Relaxed structures: F-43m HoAuSn(110) on F-43m GaAs(110)

2 cells of HoAuSn(110) on 3 of GaAs(110), with [001] along [1-1-2]; the film is strained by +4.2% and +4.2% in the plane and −3.5% along its normal. The learned potential PET-MAD placed the film on the substrate, for up to three pairs of terminations. DFT then relaxed up to 6 Å on each side of the interface, with the rest of the substrate held and the rest of the film rigid, and the same atoms of each slab alone.

The interface (36 As, 20 Au, 36 Ga, 20 Ho and 20 Sn atoms), relaxed in r2SCAN+rVV10:
132
Lattice="3.9949 5.6497 0 -7.9899 5.6497 0 0 0 60.48" pbc="T T F"
As -0.008 1.229 7.697
As -4.003 6.878 7.697
As -0.008 6.878 7.697
Ga -2.005 2.421 8.366
Ga -6 8.071 8.366
Ga -2.005 8.071 8.366
Ga -0.001 0.015 9.851
Ga -3.996 5.665 9.851
Ga -0.001 5.665 9.851
As -5.995 4.246 9.951
As -2 4.246 9.951
As 1.995 4.246 9.951
As -0.001 1.387 11.917
Ga -1.998 2.811 11.948
As -3.996 7.037 11.917
As -0.001 7.037 11.917
Ga -5.993 8.46 11.948
Ga -1.998 8.46 11.948
Ga 0 0 13.93
As -5.992 4.237 13.93
As -1.998 4.237 13.93
As 1.998 4.237 13.93
Ga -3.995 5.65 13.93
Ga 0 5.65 13.93
As 0 1.412 15.927
Ga -1.998 2.825 15.927
Ga 1.997 2.825 15.927
As -3.995 7.062 15.927
As 0 7.062 15.927
Ga -1.998 8.475 15.927
Ga 0 0 17.925
As -5.992 4.237 17.925
As -1.998 4.237 17.925
As 1.998 4.237 17.925
Ga -3.995 5.65 17.925
Ga 0 5.65 17.925
As 0 1.412 19.922
Ga -1.998 2.825 19.922
Ga 1.997 2.825 19.922
As -3.995 7.062 19.922
As 0 7.062 19.922
Ga -1.998 8.475 19.922
Ga 0 0 21.92
As -5.992 4.237 21.92
As -1.998 4.237 21.92
As 1.998 4.237 21.92
Ga -3.995 5.65 21.92
Ga 0 5.65 21.92
As 0 1.412 23.917
Ga -1.998 2.825 23.917
Ga 1.997 2.825 23.917
As -3.995 7.062 23.917
As 0 7.062 23.917
Ga -1.998 8.475 23.917
As -1.996 4.276 25.879
Ga -4.028 5.62 25.886
Ga 0.027 5.648 25.906
Ga 3.984 5.634 25.913
As -2.017 9.842 25.935
As 1.993 4.213 25.95
As -0.048 1.431 27.884
Ga -1.969 2.894 27.866
As -4.066 6.997 27.873
As 0.053 7.094 27.888
Ga -2.062 8.337 27.887
Ga 1.966 2.816 27.985
As -2.123 9.894 29.747
As -1.952 4.332 29.85
Ga -4.013 5.635 29.943
Ga 3.893 5.704 29.917
Ga 0.189 5.81 29.937
As 2.013 3.991 30.164
Ho -4.939 7.5 31.934
Au 0.239 1.231 32.168
Ho -0.533 3.992 32.19
Sn 1.214 7.063 32.17
Au -3.541 4.135 32.405
Sn -2.34 9.917 32.407
Au -3.675 8.359 34.432
Sn 1.329 2.713 34.501
Au 0.386 5.548 34.465
Ho 3.286 5.488 34.452
Sn -2.583 5.616 34.457
Ho -0.67 8.283 34.543
Au 0.363 1.314 36.744
Au -3.632 4.139 36.744
Ho -0.678 4.08 36.742
Ho -4.673 6.905 36.742
Sn 1.373 6.976 36.742
Sn -2.621 9.801 36.742
Sn 1.373 2.739 39.006
Ho 3.317 5.493 39.006
Sn -2.621 5.564 39.006
Au 0.363 5.551 39.008
Ho -0.678 8.318 39.006
Au -3.632 8.376 39.008
Au 0.363 1.314 41.272
Au -3.632 4.139 41.272
Ho -0.678 4.08 41.271
Ho -4.673 6.905 41.271
Sn 1.373 6.976 41.27
Sn -2.621 9.801 41.27
Sn 1.373 2.739 43.535
Ho 3.317 5.493 43.535
Sn -2.621 5.564 43.535
Au 0.363 5.551 43.536
Ho -0.678 8.318 43.535
Au -3.632 8.376 43.536
Au 0.363 1.314 45.8
Au -3.632 4.139 45.8
Ho -0.678 4.08 45.799
Ho -4.673 6.905 45.799
Sn 1.373 6.976 45.799
Sn -2.621 9.801 45.799
Sn 1.373 2.739 48.063
Ho 3.317 5.493 48.063
Sn -2.621 5.564 48.063
Au 0.363 5.551 48.064
Ho -0.678 8.318 48.063
Au -3.632 8.376 48.064
Au 0.376 1.336 50.339
Au -3.619 4.16 50.339
Ho -0.676 4.085 50.369
Ho -4.671 6.91 50.369
Sn 1.385 6.998 50.371
Sn -2.61 9.823 50.371
Au 0.315 5.486 52.588
Ho 3.31 5.49 52.557
Au -3.68 8.311 52.588
Ho -0.685 8.315 52.557
Sn 1.404 2.79 52.73
Sn -2.591 5.615 52.73

The strained slab of F-43m HoAuSn(110) alone (20 Au, 20 Ho and 20 Sn atoms), relaxed in r2SCAN+rVV10:
60
Lattice="3.9949 5.6497 0 -7.9899 5.6497 0 0 0 34.56" pbc="T T F"
Sn 1.335 6.95 6.965
Sn -2.661 9.774 6.963
Ho -0.738 4.019 7.18
Ho -4.732 6.845 7.179
Au 0.301 1.25 7.276
Au -3.695 4.077 7.276
Sn 1.352 2.736 9.36
Ho 3.259 5.431 9.369
Au 0.317 5.508 9.361
Sn -2.643 5.561 9.36
Au -3.678 8.333 9.361
Ho -0.736 8.256 9.369
Au 0.326 1.286 11.626
Au -3.669 4.111 11.626
Ho -0.714 4.052 11.625
Ho -4.709 6.877 11.625
Sn 1.337 6.948 11.625
Sn -2.658 9.773 11.625
Sn 1.337 2.711 13.889
Sn -2.658 5.536 13.889
Au 0.326 5.523 13.89
Ho 3.28 5.465 13.889
Au -3.669 8.348 13.89
Ho -0.714 8.289 13.889
Au 0.326 1.286 16.155
Au -3.669 4.111 16.155
Ho -0.714 4.052 16.153
Ho -4.709 6.877 16.153
Sn 1.337 6.948 16.153
Sn -2.658 9.773 16.153
Sn 1.337 2.711 18.417
Sn -2.658 5.536 18.417
Au 0.326 5.523 18.419
Ho 3.28 5.465 18.417
Au -3.669 8.348 18.419
Ho -0.714 8.289 18.417
Au 0.326 1.286 20.683
Au -3.669 4.111 20.683
Ho -0.714 4.052 20.682
Ho -4.709 6.877 20.682
Sn 1.337 6.948 20.682
Sn -2.658 9.773 20.682
Sn 1.337 2.711 22.946
Sn -2.658 5.536 22.946
Au 0.326 5.523 22.947
Ho 3.28 5.465 22.946
Au -3.669 8.348 22.947
Ho -0.714 8.289 22.946
Au 0.34 1.308 25.222
Au -3.655 4.132 25.222
Ho -0.713 4.057 25.252
Ho -4.707 6.882 25.252
Sn 1.348 6.97 25.254
Sn -2.647 9.794 25.254
Ho 3.273 5.462 27.44
Ho -0.722 8.287 27.44
Au 0.279 5.458 27.47
Au -3.716 8.283 27.47
Sn 1.368 2.762 27.613
Sn -2.627 5.587 27.613
